Relaxed crystal structures

MnV(PO4)2F2 (P-1), relaxed in r2SCAN+U:
{"group": "P-1", "cell": {"a": 5.04, "b": 5.092, "c": 7.235, "alpha": 109.16, "beta": 105.97, "gamma": 93.17}, "sites": [["Mn", "1a", 0, 0, 0], ["V", "1h", 0.5, 0.5, 0.5], ["P", "2i", 0.0768, 0.3748, 0.747], ["O", "2i", 0.1461, 0.1393, 0.828], ["O", "2i", 0.1558, 0.6647, 0.9144], ["O", "2i", 0.2408, 0.3602, 0.592], ["O", "2i", 0.2383, 0.6824, 0.3772], ["F", "2i", 0.3845, 0.1938, 0.2629]]}

Mn4O3F2 (Pmma), relaxed in r2SCAN+U:
{"group": "Pmma", "cell": {"a": 13.884, "b": 3.352, "c": 4.994}, "sites": [["Mn", "2a", 0, 0, 0], ["Mn", "4j", 0.1374, 0.5, 0.4185], ["Mn", "2e", 0.25, 0, 0.9268], ["O", "4i", 0.1337, 0, 0.1873], ["O", "2f", 0.25, 0.5, 0.6845], ["F", "4j", 0.038, 0.5, 0.7398]]}

Mn9O8F2 (Amm2), relaxed in r2SCAN+U:
{"group": "Amm2", "cell": {"a": 3.43, "b": 26.594, "c": 5.481}, "sites": [["Mn", "2a", 0, 0, 0.07], ["Mn", "4d", 0, 0.0717, 0.6383], ["Mn", "4e", 0.5, 0.1072, 0.1424], ["Mn", "4e", 0.5, 0.1797, 0.6407], ["Mn", "4d", 0, 0.2133, 0.141], ["O", "4d", 0, 0.0751, 0.0154], ["O", "4e", 0.5, 0.1061, 0.5184], ["O", "4e", 0.5, 0.1798, 0.0159], ["O", "4d", 0, 0.2138, 0.5168], ["F", "2a", 0, 0, 0.4515], ["F", "2b", 0.5, 0, 0.8348]]}

Mn7O6F2 (Cm), relaxed in r2SCAN+U:
{"group": "Cm", "cell": {"a": 11.521, "b": 6.901, "c": 5.488, "beta": 88.71}, "sites": [["Mn", "2a", 0.5, 0, 0], ["Mn", "4b", 0.2299, 0.2458, -0.0088], ["Mn", "2a", 0.1657, 0, 0.4876], ["Mn", "2a", 0.6698, 0, 0.4824], ["Mn", "4b", 0.4181, 0.2576, 0.4617], ["O", "2a", 0.0004, 0, 0.4039], ["O", "2a", 0.4983, 0, 0.3665], ["O", "4b", 0.2495, 0.2538, 0.3577], ["O", "2a", 0.1919, 0, 0.8418], ["O", "2a", 0.6623, 0, 0.8591], ["F", "4b", 0.4085, 0.2271, 0.8542]]}
